Relaxed structures from a DFT study of P on Cu's site at the 1/2⟨110⟩ edge dislocation in Cu (Fm-3m)

They can include metastable forms and reference structures, such as a clean host or a free molecule. Learned potentials proposed many of the starting structures, and made any amorphous part.

The defect in the dipole's cell (Cu743P), relaxed in PBEsol with the first 500 atoms held:
744
Lattice="39.2928 0 0 0.0652 24.6673 2.1821 0 0 8.7284" pbc="T T T"
Cu 5.089 1.185 0.643
Cu 7.713 1.241 0.63
Cu 12.999 1.242 0.629
Cu 15.63 1.194 0.639
Cu 10.354 1.254 0.627
Cu 18.799 7.198 0.646
Cu 26.096 0.787 0.714
Cu 28.706 0.751 0.716
Cu 31.32 0.75 0.717
Cu 33.928 0.782 0.716
Cu 23.487 0.863 0.704
Cu 36.534 0.855 0.705
Cu 20.872 0.974 0.684
Cu 39.145 0.963 0.687
Cu 2.47 1.083 0.664
Cu 18.251 1.096 0.66
Cu 4.413 7.314 0.707
Cu 16.393 7.328 0.745
Cu 6.801 7.376 0.841
Cu 14.007 7.36 0.882
Cu 9.194 7.347 0.952
Cu 11.606 7.337 0.968
Cu 11.69 3.262 1.247
Cu 1.09 3.043 1.344
Cu 19.637 3.057 1.338
Cu 3.714 3.163 1.313
Cu 6.355 3.248 1.277
Cu 14.358 3.248 1.267
Cu 17.007 3.177 1.303
Cu 9.016 3.266 1.251
Cu 35.009 8.998 1.342
Cu 27.433 2.8 1.384
Cu 30.016 2.782 1.385
Cu 32.599 2.797 1.386
Cu 35.184 2.846 1.381
Cu 22.25 2.94 1.364
Cu 24.846 2.852 1.379
Cu 37.776 2.931 1.367
Cu 37.483 9.075 1.36
Cu 0.648 9.191 1.385
Cu 3.089 9.328 1.43
Cu 37.361 15.303 1.44
Cu 5.526 9.432 1.498
Cu 15.269 9.433 1.52
Cu 0.508 15.44 1.487
Cu 2.964 15.559 1.514
Cu 5.437 15.64 1.531
Cu 7.921 15.679 1.546
Cu 12.893 15.679 1.548
Cu 10.399 9.442 1.607
Cu 12.832 9.444 1.587
Cu 7.966 9.455 1.571
Cu 10.407 15.689 1.554
Cu 10.356 5.27 1.825
Cu 13.034 5.269 1.841
Cu 4.961 5.233 1.935
Cu 15.742 5.24 1.909
Cu 7.671 5.276 1.856
Cu 21.044 5.02 2.031
Cu 38.989 5.01 2.039
Cu 2.3 5.124 2.001
Cu 18.425 5.138 1.986
Cu 28.745 4.833 2.072
Cu 31.298 4.831 2.073
Cu 23.625 4.925 2.056
Cu 26.189 4.862 2.068
Cu 33.853 4.858 2.071
Cu 36.414 4.918 2.061
Cu 36.209 11.102 2.103
Cu 38.665 11.208 2.132
Cu 1.818 11.341 2.164
Cu 4.266 11.46 2.203
Cu 6.72 11.522 2.248
Cu 36.041 17.319 2.158
Cu 38.456 17.451 2.243
Cu 32.718 23.4 2.246
Cu 35.344 23.451 2.234
Cu 37.963 23.549 2.213
Cu 1.288 23.669 2.191
Cu 19.561 23.681 2.189
Cu 3.9 23.779 2.171
Cu 16.947 23.789 2.17
Cu 6.506 23.856 2.16
Cu 9.114 23.892 2.158
Cu 11.727 23.894 2.159
Cu 14.338 23.862 2.16
Cu 9.175 11.532 2.286
Cu 11.625 11.528 2.291
Cu 14.078 11.518 2.26
Cu 1.626 17.575 2.27
Cu 4.123 17.67 2.273
Cu 6.636 17.729 2.274
Cu 14.188 17.732 2.275
Cu 9.154 17.755 2.276
Cu 11.671 17.755 2.277
Cu 3.779 1.138 2.835
Cu 6.399 1.22 2.817
Cu 14.316 1.224 2.814
Cu 16.941 1.15 2.831
Cu 9.031 1.251 2.81
Cu 11.678 1.251 2.809
Cu 32.547 6.896 2.782
Cu 35.064 6.934 2.784
Cu 37.572 7.008 2.784
Cu 0.765 7.115 2.794
Cu 3.209 7.248 2.841
Cu 30.013 0.746 2.898
Cu 24.791 0.82 2.893
Cu 27.4 0.765 2.898
Cu 32.625 0.761 2.899
Cu 35.231 0.814 2.894
Cu 22.18 0.915 2.877
Cu 37.838 0.906 2.879
Cu 1.16 1.023 2.858
Cu 19.562 1.036 2.854
Cu 17.591 7.269 2.869
Cu 37.408 13.226 2.871
Cu 0.561 13.357 2.907
Cu 3.01 13.484 2.937
Cu 5.608 7.36 2.953
Cu 15.2 7.36 2.996
Cu 5.47 13.57 2.965
Cu 7.936 13.607 2.993
Cu 10.403 13.612 3.007
Cu 12.869 13.604 2.997
Cu 0.148 19.567 3.039
Cu 2.738 19.674 3.008
Cu 5.306 19.753 2.991
Cu 7.864 19.8 2.985
Cu 10.417 19.815 2.985
Cu 12.971 19.803 2.987
Cu 15.529 19.76 2.993
Cu 12.81 7.347 3.118
Cu 7.995 7.365 3.088
Cu 36.807 19.45 3.092
Cu 10.399 7.336 3.155
Cu 7.683 3.263 3.444
Cu 10.353 3.264 3.428
Cu 13.026 3.259 3.437
Cu 20.946 2.996 3.534
Cu 39.077 2.984 3.539
Cu 2.4 3.104 3.512
Cu 18.324 3.12 3.504
Cu 5.032 3.214 3.477
Cu 15.685 3.222 3.467
Cu 33.767 8.975 3.517
Cu 36.248 9.031 3.533
Cu 26.14 2.821 3.565
Cu 28.725 2.787 3.567
Cu 31.308 2.786 3.568
Cu 33.891 2.817 3.567
Cu 23.549 2.892 3.555
Cu 36.479 2.884 3.558
Cu 38.715 9.129 3.553
Cu 1.87 9.259 3.587
Cu 4.307 9.389 3.643
Cu 36.143 15.245 3.589
Cu 38.58 15.371 3.648
Cu 14.05 9.445 3.74
Cu 16.489 9.4 3.664
Cu 6.747 9.452 3.719
Cu 1.733 15.503 3.684
Cu 4.199 15.605 3.705
Cu 6.678 15.664 3.721
Cu 9.164 15.687 3.733
Cu 11.65 15.686 3.735
Cu 14.135 15.665 3.723
Cu 38.032 21.527 3.731
Cu 1.356 21.648 3.703
Cu 3.956 21.751 3.683
Cu 6.545 21.821 3.673
Cu 14.296 21.827 3.674
Cu 16.885 21.76 3.683
Cu 9.128 21.856 3.671
Cu 11.711 21.858 3.672
Cu 9.183 9.448 3.778
Cu 11.615 9.441 3.786
Cu 35.399 21.422 3.766
Cu 9.018 5.274 4.016
Cu 11.693 5.269 4.009
Cu 17.093 5.196 4.133
Cu 6.315 5.265 4.074
Cu 14.385 5.262 4.051
Cu 24.909 4.889 4.246
Cu 35.132 4.884 4.25
Cu 22.338 4.968 4.228
Cu 37.699 4.961 4.234
Cu 0.993 5.065 4.204
Cu 19.741 5.077 4.194
Cu 3.622 5.183 4.154
Cu 27.468 4.844 4.253
Cu 30.021 4.828 4.255
Cu 32.575 4.841 4.255
Cu 34.978 11.068 4.271
Cu 37.438 11.149 4.3
Cu 0.595 11.273 4.329
Cu 5.203 23.822 4.347
Cu 15.642 23.831 4.346
Cu 7.809 23.879 4.34
Cu 10.42 23.897 4.341
Cu 13.033 23.882 4.341
Cu 3.041 11.406 4.365
Cu 5.492 11.499 4.407
Cu 15.305 11.501 4.418
Cu 37.243 17.382 4.391
Cu 0.389 17.517 4.444
Cu 31.399 23.391 4.43
Cu 34.033 23.419 4.424
Cu 36.653 23.495 4.406
Cu 39.272 23.609 4.384
Cu 2.595 23.727 4.363
Cu 18.253 23.739 4.361
Cu 7.948 11.531 4.452
Cu 10.4 11.53 4.475
Cu 12.851 11.526 4.461
Cu 2.872 17.626 4.455
Cu 5.379 17.704 4.455
Cu 7.895 17.745 4.457
Cu 12.93 17.747 4.459
Cu 10.413 17.758 4.459
Cu 20.872 0.974 5.048
Cu 2.47 1.083 5.029
Cu 18.251 1.096 5.024
Cu 5.089 1.185 5.007
Cu 7.713 1.241 4.994
Cu 12.999 1.242 4.993
Cu 15.63 1.194 5.003
Cu 10.354 1.254 4.991
Cu 31.288 6.888 4.963
Cu 33.806 6.911 4.966
Cu 36.32 6.966 4.966
Cu 38.819 7.058 4.969
Cu 1.993 7.179 4.992
Cu 18.799 7.198 5.011
Cu 36.183 13.174 5.033
Cu 26.096 0.787 5.079
Cu 28.706 0.751 5.08
Cu 31.32 0.75 5.081
Cu 33.928 0.782 5.08
Cu 23.487 0.863 5.068
Cu 36.534 0.855 5.07
Cu 39.145 0.963 5.051
Cu 4.413 7.314 5.071
Cu 16.393 7.328 5.109
Cu 38.631 13.289 5.072
Cu 1.784 13.423 5.105
Cu 4.239 13.533 5.133
Cu 6.801 7.376 5.206
Cu 14.007 7.36 5.246
Cu 6.703 13.594 5.162
Cu 9.17 13.612 5.185
Cu 11.636 13.61 5.187
Cu 14.101 13.593 5.167
Cu 38.132 19.508 5.243
Cu 1.447 19.623 5.204
Cu 4.023 19.717 5.18
Cu 6.586 19.781 5.169
Cu 9.141 19.811 5.166
Cu 11.694 19.812 5.167
Cu 14.249 19.785 5.171
Cu 9.194 7.347 5.316
Cu 11.606 7.337 5.332
Cu 35.464 19.403 5.313
Cu 6.355 3.248 5.641
Cu 14.358 3.248 5.632
Cu 9.016 3.266 5.615
Cu 11.69 3.262 5.612
Cu 27.433 2.8 5.749
Cu 35.184 2.846 5.746
Cu 22.25 2.94 5.728
Cu 24.846 2.852 5.743
Cu 37.776 2.931 5.731
Cu 1.09 3.043 5.708
Cu 19.637 3.057 5.702
Cu 3.714 3.163 5.677
Cu 17.007 3.177 5.668
Cu 35.009 8.998 5.707
Cu 37.483 9.075 5.724
Cu 30.016 2.782 5.75
Cu 32.599 2.797 5.75
Cu 0.648 9.191 5.75
Cu 3.089 9.328 5.794
Cu 37.361 15.303 5.804
Cu 5.526 9.432 5.862
Cu 15.269 9.433 5.884
Cu 7.966 9.455 5.936
Cu 0.508 15.44 5.851
Cu 2.964 15.559 5.878
Cu 5.437 15.64 5.896
Cu 7.921 15.679 5.91
Cu 10.407 15.689 5.918
Cu 12.893 15.679 5.912
Cu 36.717 21.469 5.93
Cu 39.343 21.589 5.898
Cu 2.658 21.703 5.874
Cu 5.251 21.791 5.859
Cu 7.837 21.843 5.854
Cu 13.003 21.847 5.855
Cu 15.589 21.798 5.86
Cu 10.42 21.861 5.854
Cu 10.399 9.442 5.971
Cu 12.832 9.444 5.951
Cu 34.075 21.391 5.966
Cu 7.671 5.276 6.22
Cu 10.356 5.27 6.189
Cu 13.034 5.268 6.205
Cu 18.425 5.138 6.35
Cu 4.961 5.233 6.299
Cu 15.742 5.24 6.273
Cu 28.745 4.833 6.436
Cu 31.298 4.831 6.437
Cu 23.625 4.925 6.421
Cu 26.189 4.862 6.432
Cu 33.853 4.858 6.435
Cu 36.414 4.918 6.425
Cu 21.044 5.02 6.395
Cu 38.989 5.01 6.403
Cu 2.3 5.124 6.365
Cu 36.209 11.102 6.468
Cu 38.665 11.208 6.496
Cu 1.818 11.341 6.528
Cu 36.041 17.319 6.522
Cu 3.9 23.779 6.536
Cu 16.947 23.789 6.534
Cu 6.506 23.856 6.524
Cu 9.114 23.892 6.523
Cu 11.727 23.894 6.523
Cu 14.338 23.862 6.525
Cu 4.266 11.46 6.567
Cu 6.72 11.522 6.612
Cu 9.175 11.532 6.65
Cu 14.078 11.518 6.624
Cu 38.456 17.451 6.607
Cu 1.626 17.575 6.634
Cu 4.123 17.67 6.637
Cu 6.636 17.729 6.638
Cu 14.188 17.732 6.639
Cu 9.154 17.755 6.641
Cu 11.671 17.755 6.642
Cu 32.718 23.4 6.61
Cu 35.344 23.451 6.598
Cu 37.963 23.549 6.577
Cu 1.288 23.669 6.555
Cu 19.561 23.681 6.553
Cu 11.625 11.528 6.655
Cu 32.547 6.896 7.146
Cu 35.064 6.934 7.148
Cu 37.572 7.008 7.148
Cu 22.18 0.915 7.241
Cu 37.838 0.906 7.243
Cu 1.16 1.023 7.222
Cu 19.562 1.036 7.218
Cu 3.779 1.138 7.199
Cu 6.399 1.22 7.181
Cu 14.316 1.224 7.178
Cu 16.941 1.15 7.195
Cu 9.031 1.251 7.173
Cu 11.678 1.251 7.173
Cu 0.765 7.115 7.157
Cu 3.209 7.248 7.204
Cu 17.591 7.269 7.233
Cu 37.408 13.226 7.235
Cu 30.013 0.746 7.262
Cu 24.791 0.82 7.256
Cu 27.4 0.765 7.262
Cu 32.625 0.761 7.263
Cu 35.231 0.814 7.258
Cu 5.608 7.36 7.316
Cu 0.561 13.357 7.271
Cu 3.01 13.484 7.302
Cu 5.47 13.57 7.33
Cu 7.864 19.8 7.349
Cu 10.417 19.815 7.349
Cu 15.2 7.36 7.36
Cu 7.936 13.607 7.357
Cu 10.403 13.612 7.371
Cu 12.869 13.604 7.362
Cu 0.148 19.567 7.403
Cu 2.738 19.674 7.372
Cu 5.306 19.753 7.355
Cu 12.971 19.803 7.351
Cu 15.529 19.76 7.357
Cu 10.399 7.336 7.519
Cu 12.809 7.347 7.482
Cu 7.995 7.365 7.452
Cu 36.807 19.45 7.456
Cu 5.032 3.214 7.841
Cu 15.685 3.222 7.83
Cu 7.683 3.263 7.808
Cu 10.353 3.264 7.792
Cu 13.026 3.259 7.801
Cu 26.14 2.821 7.929
Cu 28.725 2.787 7.931
Cu 31.308 2.786 7.932
Cu 33.891 2.817 7.931
Cu 23.549 2.892 7.919
Cu 36.479 2.884 7.921
Cu 20.946 2.996 7.898
Cu 39.077 2.984 7.902
Cu 2.4 3.104 7.875
Cu 18.324 3.12 7.868
Cu 33.767 8.975 7.881
Cu 36.248 9.031 7.896
Cu 38.715 9.129 7.917
Cu 1.87 9.259 7.951
Cu 4.307 9.389 8.007
Cu 16.489 9.4 8.028
Cu 36.143 15.245 7.954
Cu 38.58 15.371 8.013
Cu 1.733 15.503 8.049
Cu 3.956 21.751 8.048
Cu 6.545 21.821 8.037
Cu 14.296 21.827 8.038
Cu 16.885 21.76 8.048
Cu 9.128 21.856 8.036
Cu 11.711 21.858 8.036
Cu 9.183 9.448 8.142
Cu 14.05 9.445 8.104
Cu 6.747 9.452 8.083
Cu 4.199 15.605 8.07
Cu 6.678 15.664 8.086
Cu 9.164 15.687 8.098
Cu 11.65 15.686 8.099
Cu 14.135 15.665 8.088
Cu 35.399 21.422 8.13
Cu 38.032 21.527 8.095
Cu 1.356 21.648 8.067
Cu 11.615 9.441 8.15
Cu 6.315 5.265 8.438
Cu 9.018 5.274 8.38
Cu 11.693 5.269 8.373
Cu 14.385 5.262 8.414
Cu 3.622 5.183 8.518
Cu 17.093 5.196 8.497
Cu 27.468 4.844 8.616
Cu 30.021 4.828 8.618
Cu 32.575 4.841 8.619
Cu 24.909 4.889 8.609
Cu 35.132 4.884 8.613
Cu 22.338 4.968 8.592
Cu 37.699 4.961 8.597
Cu 0.993 5.065 8.568
Cu 19.741 5.077 8.558
Cu 34.978 11.068 8.635
Cu 37.438 11.149 8.663
Cu 0.595 11.273 8.693
Cu 3.041 11.406 8.729
Cu 39.272 23.609 8.749
Cu 2.595 23.727 8.727
Cu 18.253 23.739 8.725
Cu 5.203 23.822 8.711
Cu 15.642 23.831 8.711
Cu 7.809 23.879 8.705
Cu 10.42 23.897 8.706
Cu 13.033 23.882 8.706
Cu 5.492 11.499 8.771
Cu 7.948 11.531 8.816
Cu 10.4 11.53 8.839
Cu 12.851 11.526 8.825
Cu 15.305 11.501 8.782
Cu 37.243 17.382 8.756
Cu 0.389 17.517 8.809
Cu 2.872 17.626 8.82
Cu 5.379 17.704 8.82
Cu 7.895 17.745 8.822
Cu 12.93 17.747 8.823
Cu 10.413 17.758 8.824
Cu 31.399 23.391 8.795
Cu 34.033 23.419 8.789
Cu 36.653 23.495 8.771
Cu 31.288 6.888 9.327
Cu 33.806 6.911 9.329
Cu 36.32 6.966 9.33
Cu 38.819 7.058 9.332
Cu 1.993 7.179 9.356
Cu 36.183 13.174 9.398
Cu 38.631 13.289 9.437
Cu 1.784 13.423 9.47
Cu 4.239 13.533 9.498
Cu 6.703 13.594 9.527
Cu 9.17 13.612 9.549
Cu 14.101 13.593 9.532
Cu 4.023 19.717 9.545
Cu 6.586 19.781 9.534
Cu 9.141 19.811 9.531
Cu 11.694 19.812 9.532
Cu 14.249 19.785 9.536
Cu 11.636 13.61 9.552
Cu 38.132 19.508 9.608
Cu 1.447 19.623 9.568
Cu 35.464 19.403 9.677
Cu 2.658 21.703 10.239
Cu 5.251 21.791 10.224
Cu 7.837 21.843 10.218
Cu 13.003 21.847 10.22
Cu 15.589 21.798 10.224
Cu 10.42 21.861 10.219
Cu 34.075 21.391 10.331
Cu 36.717 21.469 10.295
Cu 39.343 21.589 10.263
Cu 25.071 9.001 1.346
Cu 27.552 8.966 1.328
Cu 30.039 8.954 1.321
Cu 32.524 8.962 1.328
Cu 22.601 9.084 1.367
Cu 20.146 9.205 1.396
Cu 17.708 9.346 1.448
P 25.184 15.215 1.361
Cu 34.92 15.206 1.37
Cu 22.765 15.305 1.434
Cu 20.316 15.448 1.481
Cu 15.378 15.644 1.532
Cu 17.854 15.568 1.51
Cu 28.842 17.306 1.91
Cu 31.257 17.299 1.917
Cu 26.442 17.292 1.998
Cu 33.653 17.268 2.021
Cu 28.814 11.03 2.051
Cu 31.278 11.032 2.052
Cu 33.744 11.047 2.075
Cu 23.883 11.111 2.106
Cu 26.346 11.053 2.075
Cu 21.426 11.214 2.136
Cu 24.057 17.319 2.139
Cu 18.982 11.357 2.17
Cu 16.533 11.468 2.212
Cu 21.65 17.456 2.235
Cu 27.432 23.406 2.247
Cu 30.076 23.39 2.249
Cu 24.804 23.459 2.235
Cu 22.183 23.558 2.214
Cu 19.193 17.585 2.267
Cu 16.699 17.677 2.273
Cu 24.998 6.938 2.784
Cu 27.511 6.898 2.781
Cu 30.029 6.886 2.78
Cu 22.496 7.016 2.787
Cu 20.02 7.13 2.804
Cu 25.141 13.144 2.826
Cu 27.613 13.103 2.788
Cu 30.053 13.114 2.762
Cu 32.502 13.113 2.783
Cu 34.956 13.139 2.828
Cu 22.673 13.218 2.881
Cu 20.238 13.369 2.907
Cu 17.791 13.494 2.938
Cu 15.333 13.572 2.97
Cu 20.694 19.576 3.045
Cu 18.099 19.685 3.01
Cu 23.344 19.451 3.101
Cu 26.044 19.386 3.184
Cu 28.739 19.376 3.23
Cu 31.411 19.37 3.225
Cu 34.109 19.375 3.172
Cu 23.834 9.039 3.537
Cu 26.31 8.981 3.517
Cu 28.795 8.957 3.506
Cu 31.281 8.956 3.505
Cu 26.389 15.204 3.491
Cu 28.831 15.203 3.451
Cu 31.265 15.198 3.456
Cu 33.702 15.19 3.513
Cu 21.371 9.139 3.562
Cu 18.926 9.277 3.601
Cu 23.955 15.25 3.593
Cu 21.525 15.377 3.644
Cu 19.079 15.514 3.68
Cu 16.614 15.612 3.703
Cu 22.112 21.532 3.733
Cu 19.488 21.659 3.704
Cu 24.748 21.43 3.77
Cu 27.404 21.386 3.801
Cu 30.076 21.382 3.811
Cu 32.747 21.379 3.799
Cu 27.64 17.296 4.126
Cu 30.053 17.31 4.082
Cu 32.459 17.282 4.142
Cu 27.58 11.036 4.246
Cu 30.045 11.031 4.231
Cu 32.511 11.036 4.244
Cu 25.114 11.076 4.272
Cu 22.653 11.152 4.307
Cu 20.204 11.287 4.335
Cu 25.25 17.308 4.266
Cu 34.847 17.278 4.274
Cu 17.758 11.419 4.372
Cu 22.857 17.385 4.378
Cu 20.423 17.526 4.439
Cu 26.116 23.425 4.425
Cu 28.752 23.395 4.43
Cu 23.493 23.503 4.407
Cu 20.872 23.618 4.382
Cu 17.948 17.636 4.453
Cu 15.444 17.709 4.456
Cu 31.275 13.113 4.949
Cu 26.254 6.915 4.964
Cu 28.77 6.888 4.962
Cu 23.744 6.973 4.967
Cu 21.253 7.068 4.974
Cu 26.372 13.129 4.976
Cu 28.827 13.116 4.952
Cu 33.728 13.12 4.987
Cu 23.912 13.18 5.028
Cu 21.463 13.298 5.076
Cu 19.018 13.436 5.104
Cu 16.564 13.54 5.136
Cu 19.392 19.635 5.207
Cu 16.812 19.727 5.182
Cu 24.685 19.421 5.332
Cu 22.01 19.516 5.251
Cu 27.396 19.377 5.397
Cu 30.075 19.376 5.413
Cu 32.755 19.367 5.388
Cu 27.615 15.201 5.644
Cu 30.05 15.204 5.63
Cu 25.071 9.004 5.709
Cu 27.553 8.962 5.693
Cu 30.038 8.954 5.686
Cu 32.525 8.962 5.692
Cu 22.6 9.08 5.732
Cu 25.179 15.216 5.724
Cu 32.484 15.19 5.662
Cu 34.923 15.206 5.734
Cu 20.146 9.207 5.761
Cu 17.708 9.345 5.812
Cu 22.743 15.308 5.806
Cu 20.302 15.449 5.846
Cu 15.375 15.644 5.896
Cu 17.847 15.568 5.875
Cu 23.425 21.481 5.935
Cu 20.797 21.599 5.899
Cu 18.185 21.714 5.875
Cu 26.075 21.4 5.971
Cu 28.74 21.386 5.99
Cu 31.413 21.379 5.99
Cu 28.847 17.311 6.27
Cu 31.259 17.299 6.282
Cu 26.348 11.049 6.436
Cu 28.812 11.034 6.417
Cu 31.278 11.031 6.417
Cu 33.745 11.047 6.439
Cu 26.446 17.283 6.368
Cu 33.654 17.268 6.385
Cu 23.881 11.105 6.469
Cu 21.428 11.219 6.501
Cu 18.981 11.356 6.535
Cu 24.056 17.326 6.506
Cu 16.532 11.468 6.577
Cu 21.646 17.457 6.594
Cu 19.191 17.585 6.632
Cu 16.699 17.678 6.637
Cu 27.432 23.405 6.61
Cu 30.077 23.392 6.613
Cu 24.804 23.457 6.599
Cu 22.182 23.559 6.578
Cu 24.998 6.94 7.148
Cu 27.512 6.899 7.145
Cu 30.029 6.886 7.144
Cu 27.598 13.119 7.142
Cu 30.052 13.114 7.126
Cu 32.501 13.113 7.147
Cu 22.496 7.016 7.152
Cu 20.02 7.13 7.169
Cu 25.144 13.131 7.172
Cu 34.956 13.139 7.192
Cu 22.691 13.235 7.235
Cu 20.241 13.368 7.271
Cu 17.793 13.494 7.302
Cu 15.333 13.572 7.334
Cu 20.695 19.578 7.408
Cu 18.099 19.685 7.375
Cu 34.11 19.375 7.536
Cu 23.339 19.464 7.466
Cu 26.048 19.383 7.552
Cu 28.746 19.384 7.59
Cu 31.412 19.371 7.589
Cu 28.832 15.206 7.814
Cu 31.265 15.197 7.822
Cu 23.834 9.039 7.903
Cu 26.31 8.982 7.883
Cu 28.794 8.96 7.869
Cu 31.281 8.956 7.87
Cu 21.372 9.143 7.926
Cu 26.403 15.201 7.856
Cu 33.702 15.19 7.878
Cu 18.926 9.277 7.966
Cu 23.97 15.252 7.956
Cu 21.527 15.379 8.008
Cu 19.079 15.513 8.044
Cu 16.613 15.612 8.069
Cu 24.749 21.429 8.136
Cu 22.109 21.537 8.098
Cu 19.488 21.659 8.068
Cu 27.404 21.387 8.166
Cu 30.079 21.384 8.177
Cu 32.747 21.379 8.163
Cu 30.055 17.31 8.447
Cu 27.651 17.314 8.481
Cu 32.46 17.282 8.506
Cu 27.578 11.043 8.608
Cu 30.044 11.033 8.595
Cu 32.511 11.035 8.608
Cu 25.114 11.077 8.638
Cu 25.252 17.293 8.611
Cu 34.846 17.278 8.638
Cu 22.656 11.163 8.669
Cu 20.204 11.288 8.699
Cu 17.758 11.419 8.737
Cu 22.846 17.407 8.734
Cu 20.871 23.619 8.747
Cu 20.422 17.525 8.802
Cu 17.947 17.636 8.818
Cu 15.445 17.709 8.82
Cu 26.116 23.427 8.788
Cu 28.752 23.395 8.794
Cu 23.493 23.504 8.771
Cu 26.255 6.914 9.328
Cu 28.77 6.89 9.325
Cu 23.744 6.972 9.331
Cu 21.253 7.07 9.339
Cu 26.37 13.125 9.346
Cu 28.821 13.119 9.311
Cu 31.273 13.113 9.314
Cu 33.727 13.12 9.35
Cu 23.919 13.184 9.398
Cu 21.468 13.299 9.436
Cu 19.02 13.436 9.469
Cu 16.565 13.54 9.499
Cu 16.813 19.727 9.546
Cu 22.007 19.522 9.618
Cu 19.393 19.634 9.572
Cu 24.689 19.408 9.692
Cu 27.395 19.377 9.762
Cu 30.075 19.374 9.78
Cu 32.756 19.367 9.752
Cu 27.594 15.202 10.015
Cu 30.036 15.204 9.993
Cu 32.477 15.19 10.026
Cu 18.185 21.713 10.238
Cu 26.073 21.403 10.334
Cu 23.429 21.476 10.298
Cu 20.795 21.599 10.265
Cu 28.738 21.382 10.355
Cu 31.414 21.379 10.355
